Relaxed point defects in MgB2C2 (Cmce)

Each is one defect in a periodic cell, named by the atoms that it adds and removes. Nearby atoms may have rearranged, and its site needn't be the most stable one. Unless it was free, the lattice is the bulk crystal's, which may come from another functional.

One interstitial C atom (B48C49Mg24, charge +1, atomic moments summing to 0.5 μB), loosely relaxed in r2SCAN:
121
Lattice="-5.4405 -4.7144 7.4135 -5.4405 4.7144 -7.4135 0 -9.4288 -7.4135" pbc="T T T"
B -5.434 -3.867 -13.164
C -5.435 -5.446 -13.094
Mg -5.44 -2.627 -11.216
Mg -5.438 -6.786 -11.036
C -6.799 -1.658 -9.503
C -4.097 -1.656 -9.497
B -5.448 -0.837 -9.481
C -5.447 0.743 -9.399
B -8.166 -5.619 -9.287
B -2.726 -5.62 -9.293
B -6.841 -3.225 -9.337
B -4.052 -3.224 -9.333
B -6.839 -7.934 -9.239
B -4.052 -7.934 -9.242
C -6.798 -6.37 -9.074
C -4.096 -6.369 -9.076
B -5.447 -5.549 -9.08
C -5.447 -3.967 -9.125
Mg -5.439 -2.09 -7.533
Mg -9.223 -9.424 -7.405
Mg -1.659 -9.42 -7.408
Mg -5.442 -7.341 -7.352
Mg -7.102 -4.708 -7.445
Mg -3.782 -4.716 -7.445
Mg -5.441 2.102 -7.311
C -9.522 -7.764 -5.763
C -1.348 -7.766 -5.762
B -5.434 -3.866 -5.796
C -6.79 -3.046 -5.785
C -4.077 -3.045 -5.796
C -5.434 -5.447 -5.737
C -8.157 -10.1 -5.568
C -2.713 -10.1 -5.568
B -8.153 -8.519 -5.567
B -2.717 -8.52 -5.565
B -9.486 -6.2 -5.62
B -1.383 -6.2 -5.614
C -8.159 -5.382 -5.587
C -2.71 -5.382 -5.583
B -8.155 -3.805 -5.577
B -2.711 -3.807 -5.589
B -6.824 -1.482 -5.626
B -4.044 -1.482 -5.629
C -8.165 -0.662 -5.585
C -2.702 -0.663 -5.576
C -5.435 -10.173 -5.457
B -6.828 -6.196 -5.55
B -4.042 -6.198 -5.546
B -6.828 3.236 -5.509
B -4.043 3.236 -5.506
B -5.435 -8.587 -5.385
C -6.785 -7.765 -5.385
C -4.084 -7.764 -5.383
C -5.434 -0.731 -5.446
B -5.435 0.847 -5.363
C -6.788 1.663 -5.358
C -4.079 1.665 -5.355
Mg -5.444 -2.626 -3.82
Mg -7.081 -9.455 -3.731
Mg -3.799 -9.46 -3.732
Mg -5.441 -6.816 -3.67
Mg -9.227 -4.732 -3.726
Mg -1.656 -4.725 -3.724
Mg -7.103 0.025 -3.706
Mg -3.782 0.02 -3.706
C -6.8 -11.095 -2.078
C -4.096 -11.093 -2.071
B -5.447 -10.28 -2.079
C -5.447 -8.693 -2.054
C -6.804 -1.651 -2.099
C -4.092 -1.649 -2.094
B -5.448 -0.832 -2.095
B -6.837 -3.217 -1.954
B -4.056 -3.217 -1.953
C -5.447 0.75 -2.036
B -6.839 -12.652 -1.872
B -4.054 -12.652 -1.867
C -8.168 -8.753 -1.891
C -2.727 -8.755 -1.889
B -6.842 -7.938 -1.871
B -4.052 -7.939 -1.872
B -8.165 -5.622 -1.902
B -2.728 -5.621 -1.907
C -8.166 -4.036 -1.895
C -2.728 -4.035 -1.9
B -8.168 -0.9 -1.85
C -8.168 0.678 -1.855
C -2.726 0.677 -1.853
C -5.447 -3.968 -1.788
B -9.486 -3.228 -1.787
B -1.407 -3.228 -1.785
B -2.725 -0.9 -1.846
C -6.797 -6.371 -1.724
C -4.098 -6.37 -1.729
B -5.447 -5.55 -1.743
C -9.531 -1.66 -1.599
C -1.362 -1.661 -1.597
Mg -5.441 -11.523 -0.096
Mg -7.115 -4.695 -0.094
Mg -3.767 -4.696 -0.097
Mg -5.438 -2.071 -0.146
Mg -5.45 -7.38 -0.018
C -5.433 -5.468 1.219
B -5.433 -3.849 1.612
C -6.805 -3.04 1.572
C -4.062 -3.038 1.567
B -8.158 -3.791 1.818
B -2.712 -3.79 1.81
B -6.828 -1.484 1.767
B -4.041 -1.484 1.763
C -5.434 -10.156 1.985
B -5.434 -8.58 2.048
C -6.777 -7.765 2.044
B -6.847 -6.209 1.961
B -4.016 -6.21 1.961
C -4.087 -7.763 2.064
C -5.439 -5.27 2.602
Mg -5.443 -2.777 3.639
Mg -5.44 -6.887 3.967
B -5.447 -5.548 5.827
C -5.448 -3.966 5.788

One interstitial C atom (B48C49Mg24, charge -1, atomic moments summing to 0.5 μB), loosely relaxed in r2SCAN:
121
Lattice="-5.4405 -4.7144 7.4135 -5.4405 4.7144 -7.4135 0 -9.4288 -7.4135" pbc="T T T"
B -5.437 -3.87 -13.155
C -5.436 -5.447 -13.093
Mg -5.438 -2.609 -11.218
Mg -5.438 -6.805 -11.041
C -6.796 -1.655 -9.501
C -4.094 -1.653 -9.495
B -5.445 -0.834 -9.474
C -5.444 0.744 -9.385
B -8.164 -5.614 -9.288
B -2.725 -5.615 -9.289
B -6.838 -3.222 -9.342
B -4.05 -3.221 -9.337
B -6.837 -7.934 -9.234
B -4.052 -7.934 -9.238
C -6.796 -6.368 -9.081
C -4.094 -6.368 -9.083
B -5.445 -5.547 -9.088
C -5.444 -3.966 -9.141
Mg -5.435 -2.082 -7.518
Mg -9.225 -9.429 -7.395
Mg -1.656 -9.425 -7.399
Mg -7.099 -4.699 -7.442
Mg -3.783 -4.7 -7.439
Mg -5.44 -7.332 -7.347
Mg -5.439 2.094 -7.303
C -9.526 -7.768 -5.756
C -1.348 -7.768 -5.753
C -5.437 -5.451 -5.759
B -5.438 -3.864 -5.791
C -6.793 -3.042 -5.791
C -4.081 -3.041 -5.802
C -8.16 -10.101 -5.556
C -2.716 -10.103 -5.562
B -8.156 -8.523 -5.559
B -2.718 -8.524 -5.559
B -9.487 -6.2 -5.621
B -6.834 -6.198 -5.559
B -4.041 -6.198 -5.554
B -1.388 -6.2 -5.612
C -8.163 -5.381 -5.596
C -2.711 -5.378 -5.588
B -8.17 -3.793 -5.587
B -2.702 -3.792 -5.592
B -6.843 -1.471 -5.632
B -4.03 -1.47 -5.638
C -8.17 -0.653 -5.572
C -2.704 -0.652 -5.57
C -5.436 -0.73 -5.45
B -6.829 3.235 -5.504
B -4.046 3.236 -5.5
C -5.437 -10.17 -5.422
B -5.437 -8.598 -5.4
C -6.787 -7.766 -5.392
C -4.085 -7.765 -5.389
B -5.437 0.845 -5.365
C -6.786 1.667 -5.355
C -4.087 1.669 -5.354
Mg -5.438 -2.611 -3.831
Mg -7.055 -9.474 -3.736
Mg -3.827 -9.476 -3.738
Mg -5.441 -6.821 -3.686
Mg -9.225 -4.711 -3.736
Mg -1.656 -4.705 -3.733
Mg -7.115 0.015 -3.718
Mg -3.764 0.011 -3.72
C -6.798 -11.096 -2.058
C -4.093 -11.093 -2.056
B -5.445 -10.287 -2.071
C -6.802 -1.649 -2.091
C -4.089 -1.647 -2.081
B -5.446 -0.833 -2.079
C -5.445 -8.698 -2.05
B -6.832 -3.219 -1.959
B -4.057 -3.217 -1.953
C -5.445 0.749 -2.022
B -6.835 -12.65 -1.864
B -4.053 -12.65 -1.861
C -8.163 -8.752 -1.894
C -2.726 -8.752 -1.896
B -6.835 -7.935 -1.877
B -4.055 -7.934 -1.881
B -8.16 -5.616 -1.909
B -2.728 -5.615 -1.914
C -8.161 -4.036 -1.897
C -2.728 -4.034 -1.895
C -6.793 -6.369 -1.754
C -4.095 -6.367 -1.759
B -5.444 -5.548 -1.766
C -5.444 -3.972 -1.825
B -9.484 -3.228 -1.787
B -1.404 -3.227 -1.782
B -8.165 -0.899 -1.843
B -2.724 -0.898 -1.84
C -8.167 0.679 -1.844
C -2.723 0.678 -1.846
C -9.529 -1.66 -1.596
C -1.36 -1.661 -1.593
Mg -5.442 -11.523 -0.085
Mg -7.111 -4.701 -0.062
Mg -3.77 -4.703 -0.064
Mg -5.441 -2.114 -0.112
Mg -5.447 -7.353 0.014
C -5.438 -5.48 1.141
B -5.437 -3.913 1.63
C -6.811 -3.037 1.552
C -4.063 -3.039 1.555
B -8.16 -3.786 1.817
B -2.714 -3.787 1.815
B -6.83 -1.5 1.784
B -4.046 -1.502 1.78
C -5.436 -10.167 1.987
B -5.436 -8.58 2.049
B -6.787 -6.165 1.97
B -4.085 -6.165 1.974
C -6.776 -7.762 2.06
C -4.094 -7.762 2.072
C -5.44 -5.266 2.605
Mg -5.443 -2.865 3.593
Mg -5.441 -6.881 3.923
B -5.444 -5.552 5.821
C -5.445 -3.968 5.791

One interstitial Mg atom (B48C48Mg25, charge +2), loosely relaxed in r2SCAN:
121
Lattice="-5.4405 -4.7144 7.4135 -5.4405 4.7144 -7.4135 0 -9.4288 -7.4135" pbc="T T T"
B -5.438 -3.885 -13.168
C -5.43 -5.467 -13.137
Mg -5.441 -2.651 -11.2
Mg -5.435 -6.798 -11.051
C -6.774 -1.64 -9.466
C -5.416 0.764 -9.45
B -5.423 -0.816 -9.425
B -8.153 -5.603 -9.286
B -6.824 -3.216 -9.324
C -4.063 -1.633 -9.334
B -6.825 -7.923 -9.232
B -4.034 -7.923 -9.246
B -2.702 -5.604 -9.2
B -4.059 -3.216 -9.238
C -6.788 -6.359 -9.072
C -4.077 -6.361 -9.06
B -5.44 -5.55 -9.08
C -5.439 -3.967 -9.123
Mg -5.663 -2.086 -7.492
Mg -9.21 -9.423 -7.402
Mg -3.899 -4.884 -7.373
Mg -7.132 -4.755 -7.413
Mg -5.465 -7.399 -7.33
Mg -5.425 2.105 -7.343
C -1.35 -7.778 -5.764
B -5.46 -3.897 -5.764
C -4.1 -3.077 -5.829
C -9.529 -7.779 -5.729
C -5.448 -5.474 -5.703
C -6.797 -3.072 -5.734
C -2.722 -0.694 -5.72
C -2.709 -10.111 -5.573
B -2.715 -8.536 -5.565
B -9.49 -6.217 -5.571
B -1.393 -6.221 -5.58
B -2.728 -3.865 -5.578
B -6.84 -1.5 -5.557
B -4.077 -1.491 -5.648
C -8.156 -10.113 -5.535
B -8.163 -8.537 -5.526
B -6.839 -6.221 -5.498
B -4.056 -6.234 -5.485
C -8.163 -5.402 -5.54
C -2.731 -5.417 -5.527
B -8.161 -3.83 -5.542
C -8.154 -0.678 -5.536
B -6.823 3.217 -5.534
B -4.038 3.214 -5.518
C -5.433 -10.18 -5.393
C -5.443 -0.753 -5.406
B -5.434 0.832 -5.376
C -4.076 1.642 -5.378
C -6.781 1.65 -5.36
B -5.441 -8.602 -5.34
C -6.795 -7.783 -5.316
C -4.088 -7.788 -5.344
Mg -5.422 -2.608 -3.795
Mg -7.101 -9.431 -3.677
Mg -3.775 -9.441 -3.724
Mg -9.244 -4.698 -3.704
Mg -1.617 -4.717 -3.712
Mg -7.086 0.025 -3.692
Mg -3.758 0.015 -3.741
Mg -5.439 -6.807 -3.622
C -4.08 -11.066 -2.056
C -6.772 -1.629 -2.072
C -4.066 -1.632 -2.102
B -5.42 -0.814 -2.078
C -6.783 -11.057 -2.038
B -5.427 -10.246 -2.039
C -5.418 -8.661 -2.009
C -5.428 0.764 -2.024
B -6.822 -12.629 -1.898
B -4.038 -12.633 -1.881
C -2.707 -8.736 -1.881
B -4.021 -7.914 -1.86
B -2.699 -5.585 -1.873
C -8.13 -4 -1.89
C -2.698 -4.012 -1.876
B -6.805 -3.183 -1.931
B -4.021 -3.193 -1.919
B -8.144 -0.879 -1.85
B -2.697 -0.878 -1.892
C -2.704 0.698 -1.881
B -6.784 -7.924 -1.771
B -8.131 -5.551 -1.84
B -9.467 -3.194 -1.835
B -1.37 -3.199 -1.844
C -8.151 0.696 -1.843
C -8.139 -8.721 -1.698
C -4.063 -6.343 -1.682
B -5.401 -5.518 -1.655
C -5.413 -3.941 -1.714
C -9.511 -1.637 -1.653
C -1.331 -1.637 -1.687
C -6.76 -6.338 -1.589
Mg -5.435 -11.52 -0.073
Mg -5.395 -2.016 -0.087
Mg -8.149 -7.065 -0.003
Mg -3.729 -4.659 -0.003
Mg -6.96 -4.532 -0.043
Mg -1.651 0.007 -0.014
Mg -5.198 -7.331 0.075
C -6.782 -3.055 1.643
C -5.422 -5.45 1.707
B -5.421 -3.867 1.663
C -4.075 -3.055 1.656
B -6.803 -6.2 1.817
B -8.158 -3.812 1.783
B -6.826 -1.494 1.83
B -4.035 -1.492 1.816
C -6.797 -7.782 1.919
B -4.036 -6.2 1.907
B -2.709 -3.811 1.87
C -5.444 -10.179 2.035
B -5.438 -8.599 2.011
C -4.087 -7.776 2.049
Mg -5.426 -2.618 3.635
Mg -5.42 -6.765 3.783
C -5.43 -3.949 5.721
B -5.423 -5.53 5.751

One interstitial B atom (B49C48Mg24, charge +3), loosely relaxed in r2SCAN:
121
Lattice="-5.4405 -4.7144 7.4135 -5.4405 4.7144 -7.4135 0 -9.4288 -7.4135" pbc="T T T"
B -5.471 -3.923 -13.153
C -5.46 -5.502 -13.14
Mg -5.393 -2.678 -11.171
Mg -5.451 -6.814 -11.057
C -6.751 -1.629 -9.451
B -5.406 -0.816 -9.477
C -5.405 0.777 -9.526
C -4.044 -1.634 -9.43
B -8.127 -5.58 -9.307
B -6.795 -3.192 -9.301
B -6.812 -7.908 -9.237
B -4.017 -7.9 -9.24
C -6.763 -6.333 -9.104
B -5.422 -5.531 -9.063
B -4.033 -3.14 -9.108
C -4.053 -6.335 -9.017
B -2.665 -5.622 -9.043
C -5.398 -3.934 -9.034
Mg -5.554 -2.049 -7.456
Mg -9.206 -9.439 -7.378
Mg -7.154 -4.741 -7.407
Mg -5.438 2.083 -7.355
Mg -5.468 -7.442 -7.319
Mg -4.087 -4.851 -7.327
C -1.385 -7.818 -5.777
C -9.562 -7.816 -5.689
C -5.491 -5.51 -5.677
B -5.512 -3.924 -5.689
B -2.829 -3.928 -5.68
C -6.845 -3.102 -5.687
C -4.151 -3.116 -5.745
C -2.745 -10.149 -5.586
B -2.756 -8.575 -5.589
B -9.52 -6.253 -5.565
B -1.433 -6.275 -5.608
C -8.204 -5.437 -5.555
B -6.871 -1.538 -5.552
B -4.078 -1.538 -5.637
C -2.739 -0.736 -5.638
C -8.187 -10.15 -5.491
B -8.195 -8.574 -5.475
B -6.882 -6.259 -5.501
B -4.1 -6.275 -5.479
C -2.772 -5.463 -5.535
B -8.203 -3.867 -5.549
C -8.195 -0.717 -5.547
B -6.858 3.178 -5.542
B -4.07 3.177 -5.511
C -5.467 -10.221 -5.355
C -4.126 -7.827 -5.364
C -5.464 -0.793 -5.414
B -5.461 0.797 -5.38
C -6.813 1.616 -5.361
C -4.109 1.609 -5.372
B -5.476 -8.64 -5.327
C -6.829 -7.818 -5.294
Mg -5.446 -2.607 -3.767
Mg -7.063 -9.493 -3.663
Mg -3.778 -9.456 -3.737
Mg -1.638 -4.773 -3.734
Mg -9.278 -4.696 -3.714
Mg -7.097 0.007 -3.693
Mg -3.778 0.001 -3.727
Mg -5.477 -6.809 -3.64
C -6.767 -1.616 -2.05
C -4.059 -1.612 -2.087
B -5.412 -0.799 -2.052
C -6.766 -11.026 -1.969
C -4.062 -11.047 -2.027
B -5.398 -10.228 -1.992
C -5.395 -8.645 -2.007
C -5.415 0.784 -2.014
B -6.818 -12.616 -1.878
B -4.023 -12.617 -1.859
C -2.674 -8.719 -1.925
B -3.985 -7.886 -1.91
B -8.122 -5.563 -1.879
B -2.677 -5.57 -1.88
C -8.13 -4.002 -1.894
C -2.687 -3.996 -1.918
B -9.457 -3.185 -1.858
B -6.802 -3.176 -1.906
B -4.011 -3.169 -1.924
B -1.358 -3.184 -1.907
B -2.688 -0.864 -1.895
C -2.694 0.716 -1.873
B -8.133 -0.866 -1.83
C -8.139 0.71 -1.823
B -6.707 -7.845 -1.734
C -6.734 -6.302 -1.718
C -4.039 -6.321 -1.722
B -5.385 -5.487 -1.718
C -5.402 -3.917 -1.703
C -9.503 -1.627 -1.652
C -1.319 -1.622 -1.715
C -8.072 -8.67 -1.317
Mg -5.423 -11.561 -0.058
Mg -7.07 -4.627 -0.056
Mg -5.439 -2.062 -0.08
B -7.48 -8.242 0.037
Mg -5.149 -7.24 -0.012
Mg -3.741 -4.627 -0.04
Mg -1.658 -0.021 -0.01
C -6.837 -7.868 1.377
B -6.866 -6.238 1.662
C -5.472 -5.5 1.655
B -5.469 -3.911 1.663
C -6.816 -3.099 1.653
C -4.113 -3.096 1.662
B -5.451 -8.672 1.818
B -4.068 -6.235 1.836
B -8.179 -3.856 1.831
B -4.069 -1.531 1.823
B -2.746 -3.843 1.871
B -6.86 -1.537 1.855
C -5.491 -10.214 1.991
C -4.149 -7.816 1.967
Mg -5.414 -2.652 3.641
Mg -5.32 -6.671 3.796
C -5.42 -3.931 5.731
B -5.416 -5.515 5.758

One interstitial B atom (B49C48Mg24, charge +2, atomic moments summing to 0.5 μB), loosely relaxed in r2SCAN:
121
Lattice="-5.4405 -4.7144 7.4135 -5.4405 4.7144 -7.4135 0 -9.4288 -7.4135" pbc="T T T"
C -5.454 -5.505 -13.137
B -5.465 -3.924 -13.146
Mg -5.409 -2.666 -11.177
Mg -5.454 -6.816 -11.054
C -6.757 -1.629 -9.455
B -5.413 -0.815 -9.479
C -5.412 0.778 -9.518
C -4.051 -1.635 -9.436
B -8.131 -5.583 -9.302
B -6.803 -3.193 -9.303
B -6.814 -7.906 -9.234
B -4.023 -7.903 -9.241
C -6.766 -6.336 -9.102
B -2.674 -5.622 -9.057
B -5.425 -5.532 -9.069
B -4.043 -3.152 -9.129
C -4.059 -6.339 -9.029
C -5.409 -3.935 -9.05
Mg -5.538 -2.051 -7.455
Mg -9.208 -9.437 -7.373
Mg -7.146 -4.736 -7.404
Mg -5.437 2.083 -7.352
Mg -5.464 -7.42 -7.317
Mg -4.069 -4.831 -7.334
C -1.376 -7.825 -5.761
C -9.555 -7.816 -5.692
C -5.486 -5.51 -5.694
B -5.5 -3.918 -5.693
B -2.804 -3.917 -5.732
C -6.838 -3.098 -5.693
C -4.148 -3.109 -5.732
C -2.741 -10.152 -5.582
B -2.747 -8.579 -5.579
B -9.515 -6.251 -5.569
B -1.429 -6.274 -5.619
C -2.762 -5.469 -5.567
C -8.198 -5.435 -5.551
B -6.867 -1.535 -5.554
B -4.076 -1.543 -5.624
C -2.732 -0.739 -5.634
C -8.181 -10.15 -5.483
B -8.189 -8.575 -5.476
B -6.875 -6.255 -5.503
B -4.088 -6.272 -5.492
B -8.196 -3.863 -5.543
C -8.191 -0.713 -5.548
B -6.852 3.178 -5.541
B -4.064 3.175 -5.505
C -5.461 -10.218 -5.36
C -4.117 -7.826 -5.364
C -5.463 -0.789 -5.409
B -5.459 0.796 -5.381
C -6.809 1.616 -5.365
C -4.104 1.608 -5.367
B -5.469 -8.636 -5.332
C -6.824 -7.816 -5.298
Mg -1.682 -4.762 -3.761
Mg -5.44 -2.608 -3.775
Mg -3.789 -9.449 -3.728
Mg -9.282 -4.695 -3.715
Mg -7.1 0.006 -3.694
Mg -3.783 -0.005 -3.727
Mg -7.059 -9.455 -3.637
Mg -5.475 -6.812 -3.631
C -4.064 -1.613 -2.08
C -4.064 -11.052 -2.031
C -6.77 -11.029 -1.969
B -5.398 -10.227 -1.994
C -5.39 -8.653 -2.011
C -6.772 -1.614 -2.045
B -5.416 -0.8 -2.047
C -5.42 0.781 -2.013
B -6.821 -12.616 -1.877
B -4.024 -12.617 -1.857
C -2.681 -8.723 -1.912
B -3.993 -7.893 -1.892
B -8.125 -5.565 -1.892
B -2.684 -5.575 -1.876
C -8.134 -3.996 -1.901
C -2.693 -3.998 -1.917
B -9.462 -3.186 -1.855
B -6.807 -3.175 -1.909
B -4.017 -3.171 -1.921
B -1.365 -3.186 -1.903
B -2.692 -0.864 -1.891
C -2.698 0.714 -1.872
B -8.138 -0.865 -1.826
C -8.14 0.71 -1.818
B -6.722 -7.859 -1.695
C -6.746 -6.297 -1.729
C -4.044 -6.323 -1.703
B -5.4 -5.491 -1.717
C -5.408 -3.919 -1.71
C -1.323 -1.622 -1.711
C -9.508 -1.626 -1.648
C -8.093 -8.678 -1.353
Mg -5.426 -11.553 -0.058
Mg -7.076 -4.636 -0.062
Mg -5.444 -2.068 -0.077
B -7.44 -8.267 0.011
Mg -5.182 -7.248 -0.01
Mg -3.748 -4.645 -0.035
Mg -1.657 -0.016 -0.006
C -6.819 -7.864 1.391
B -6.856 -6.244 1.664
C -5.465 -5.496 1.664
B -5.465 -3.91 1.67
C -6.812 -3.098 1.658
C -4.108 -3.097 1.666
B -5.442 -8.664 1.824
B -4.066 -6.234 1.846
B -8.173 -3.861 1.835
B -4.066 -1.533 1.823
B -2.741 -3.847 1.867
B -6.853 -1.535 1.861
C -5.485 -10.211 1.977
C -4.14 -7.812 1.99
Mg -5.412 -2.643 3.644
Mg -5.326 -6.684 3.794
C -5.423 -3.931 5.733
B -5.42 -5.514 5.758

C in place of one Mg atom (B48C49Mg23, charge +2), loosely relaxed in r2SCAN:
120
Lattice="-5.4405 -4.7144 7.4135 -5.4405 4.7144 -7.4135 0 -9.4288 -7.4135" pbc="T T T"
B -5.444 -3.86 -13.188
C -5.458 -5.433 -13.116
Mg -5.47 -2.622 -11.202
Mg -5.421 -6.753 -11.071
C -6.816 -1.682 -9.478
C -4.113 -1.674 -9.482
B -5.466 -0.858 -9.473
C -5.476 0.72 -9.438
B -4.069 -7.944 -9.26
B -2.732 -5.626 -9.33
B -6.847 -3.243 -9.302
B -4.065 -3.235 -9.336
B -8.178 -5.632 -9.185
C -4.102 -6.381 -9.111
B -5.451 -5.562 -9.072
C -5.455 -3.988 -9.118
B -6.791 -7.931 -9.018
C -6.805 -6.394 -8.986
Mg -5.451 -2.083 -7.505
C -8.178 -9.387 -7.361
Mg -7.087 -4.691 -7.381
Mg -3.753 -4.68 -7.44
Mg -5.459 2.094 -7.387
Mg -5.322 -7.264 -7.296
C -8.16 -10.092 -6.2
C -1.364 -7.764 -5.761
B -5.447 -3.856 -5.761
C -6.797 -3.037 -5.756
C -4.095 -3.036 -5.777
B -8.19 -8.357 -5.728
C -9.56 -7.728 -5.702
C -5.454 -5.44 -5.705
B -4.125 3.241 -5.735
B -2.733 -8.52 -5.559
B -9.519 -6.172 -5.552
B -1.413 -6.189 -5.591
C -2.737 -5.373 -5.563
B -8.174 -3.789 -5.552
B -2.731 -3.793 -5.562
B -6.832 -1.473 -5.577
B -4.053 -1.472 -5.613
C -2.724 -0.65 -5.59
C -5.476 -10.154 -5.463
C -2.735 -10.095 -5.524
B -6.855 -6.177 -5.5
B -4.061 -6.18 -5.516
C -8.176 -5.37 -5.545
C -8.164 -0.666 -5.506
C -4.071 1.711 -5.454
B -6.843 3.239 -5.481
B -5.45 -8.577 -5.41
C -6.806 -7.762 -5.389
C -4.103 -7.763 -5.374
C -5.433 -0.716 -5.378
B -5.441 0.874 -5.363
C -6.794 1.674 -5.32
Mg -5.44 -2.646 -3.796
Mg -7.06 -9.384 -3.748
Mg -3.77 -9.423 -3.682
Mg -9.259 -4.717 -3.71
Mg -1.666 -4.711 -3.708
Mg -7.041 -0.048 -3.686
Mg -3.765 -0.014 -3.737
Mg -5.439 -6.787 -3.622
C -6.804 -11.107 -2.096
B -5.451 -10.304 -2.056
C -5.443 -8.713 -2.05
C -6.821 -1.665 -2.036
C -4.113 -1.666 -2.04
B -5.462 -0.855 -2.008
B -6.852 -12.671 -1.937
C -4.083 -11.141 -1.949
C -8.174 -8.765 -1.92
B -8.181 -5.64 -1.868
B -2.739 -5.639 -1.864
C -8.184 -4.06 -1.877
C -2.747 -4.058 -1.861
B -9.524 -3.253 -1.873
B -6.865 -3.252 -1.926
B -4.068 -3.249 -1.903
B -2.741 -0.912 -1.852
C -5.49 0.721 -1.948
C -2.746 0.663 -1.895
C -2.734 -8.782 -1.827
B -6.84 -7.958 -1.846
B -4.062 -7.958 -1.813
B -1.421 -3.241 -1.818
B -4.131 -12.671 -1.664
C -6.808 -6.395 -1.661
C -4.105 -6.393 -1.653
B -5.457 -5.573 -1.661
C -5.463 -3.989 -1.722
C -9.572 -1.696 -1.735
B -8.204 -1.053 -1.715
C -1.374 -1.667 -1.645
C -8.173 0.621 -1.187
Mg -5.328 -2.168 -0.124
Mg -5.474 -11.513 -0.031
Mg -7.091 -4.734 -0.041
Mg -3.749 -4.749 0.018
Mg -1.64 -0.003 -0.003
Mg -5.457 -7.345 0.082
C -6.792 -3.041 1.576
B -6.778 -1.504 1.615
C -5.444 -5.441 1.706
B -5.439 -3.869 1.656
C -4.091 -3.049 1.691
B -8.167 -3.798 1.776
B -4.059 -1.486 1.838
B -6.838 -6.188 1.88
B -4.057 -6.195 1.916
B -2.723 -3.805 1.908
C -5.468 -10.147 2.029
C -6.808 -7.748 2.048
B -5.458 -8.569 2.053
C -4.102 -7.756 2.055
Mg -5.411 -2.684 3.66
Mg -5.462 -6.8 3.783
C -5.467 -3.996 5.7
B -5.453 -5.569 5.766

C in place of one Mg atom (B48C49Mg23, charge -2), loosely relaxed in r2SCAN:
120
Lattice="-5.4405 -4.7144 7.4135 -5.4405 4.7144 -7.4135 0 -9.4288 -7.4135" pbc="T T T"
B -5.394 -3.895 -13.218
C -5.444 -5.471 -13.134
Mg -5.446 -2.65 -11.242
Mg -5.421 -6.8 -11.056
C -6.824 -1.665 -9.453
C -4.119 -1.659 -9.458
B -5.473 -0.848 -9.456
C -5.475 0.729 -9.432
B -8.188 -5.632 -9.26
B -2.75 -5.622 -9.289
B -6.864 -3.231 -9.31
B -4.081 -3.223 -9.306
B -4.083 -7.954 -9.223
C -6.818 -6.359 -9.051
B -5.478 -5.558 -9.065
C -5.471 -3.974 -9.123
B -6.817 -7.971 -8.982
C -4.114 -6.377 -9.049
C -7.681 -8.499 -7.715
Mg -5.463 -2.095 -7.479
Mg -7.103 -4.727 -7.408
Mg -3.795 -4.75 -7.411
Mg -5.463 -7.371 -7.288
Mg -5.356 2.206 -7.325
B -8.099 -8.523 -6.136
C -8.146 -10.156 -5.766
C -9.526 -7.772 -5.838
C -1.337 -7.784 -5.753
C -4.079 -3.069 -5.753
C -5.424 -5.462 -5.692
B -5.428 -3.886 -5.739
C -6.784 -3.069 -5.727
B -9.483 -6.241 -5.606
B -1.381 -6.221 -5.59
C -8.149 -5.406 -5.561
C -2.712 -5.403 -5.554
B -2.714 -3.833 -5.563
B -4.042 -1.505 -5.599
C -2.713 -0.697 -5.558
B -4.029 3.24 -5.619
C -5.427 -10.178 -5.484
C -2.711 -10.116 -5.539
B -2.702 -8.541 -5.531
B -6.813 -6.22 -5.514
B -4.039 -6.218 -5.491
B -8.151 -3.838 -5.543
B -6.824 -1.498 -5.547
C -8.155 -0.69 -5.489
B -6.818 3.222 -5.493
B -5.43 -8.599 -5.367
C -6.758 -7.774 -5.389
C -5.43 -0.753 -5.396
B -5.434 0.836 -5.361
C -4.073 1.653 -5.376
C -4.066 -7.781 -5.304
C -6.787 1.645 -5.32
Mg -7.437 -9.275 -3.917
Mg -5.454 -2.625 -3.772
Mg -3.824 -9.448 -3.707
Mg -9.25 -4.757 -3.722
Mg -1.658 -4.728 -3.696
Mg -3.826 0 -3.71
Mg -5.471 -6.858 -3.62
Mg -7.102 0.081 -3.578
C -6.838 -11.087 -2.078
B -5.496 -10.27 -2.06
C -4.132 -11.107 -2.045
C -5.47 -8.691 -1.978
C -4.114 -1.671 -2.043
C -6.832 -1.641 -1.963
B -5.455 -0.839 -2.019
C -5.44 0.717 -2.024
B -6.883 -12.657 -1.944
B -4.171 -12.669 -1.855
C -8.196 -8.752 -1.872
C -2.75 -8.764 -1.854
C -8.19 -4.042 -1.858
B -9.526 -3.229 -1.857
B -6.868 -3.221 -1.876
B -4.075 -3.233 -1.874
B -2.745 -0.908 -1.856
C -2.758 0.663 -1.863
B -6.858 -7.95 -1.814
B -4.079 -7.949 -1.798
B -8.187 -5.618 -1.845
B -2.75 -5.621 -1.84
C -2.747 -4.046 -1.833
B -1.415 -3.227 -1.798
B -5.47 -5.559 -1.656
C -5.473 -3.976 -1.704
C -9.577 -1.672 -1.724
C -1.375 -1.662 -1.668
B -8.222 -0.96 -1.7
C -6.822 -6.379 -1.643
C -4.117 -6.377 -1.64
C -8.273 0.68 -1.595
Mg -5.424 -11.585 -0.08
Mg -5.439 -2.085 -0.062
Mg -7.101 -4.715 0.005
Mg -3.783 -4.723 0.036
Mg -1.622 -0.005 0.003
Mg -5.454 -7.351 0.088
C -5.428 -5.481 1.703
B -5.428 -3.897 1.679
C -6.779 -3.088 1.679
C -4.077 -3.076 1.664
B -6.834 -1.502 1.75
B -4.042 -1.497 1.802
B -6.825 -6.224 1.888
B -4.039 -6.23 1.917
B -8.153 -3.83 1.86
B -2.712 -3.828 1.898
C -5.438 -10.189 2.039
C -6.787 -7.79 2.043
B -5.436 -8.61 2.054
C -4.082 -7.793 2.06
Mg -5.525 -2.573 3.601
Mg -5.451 -6.821 3.79
C -5.514 -3.981 5.611
B -5.464 -5.548 5.726
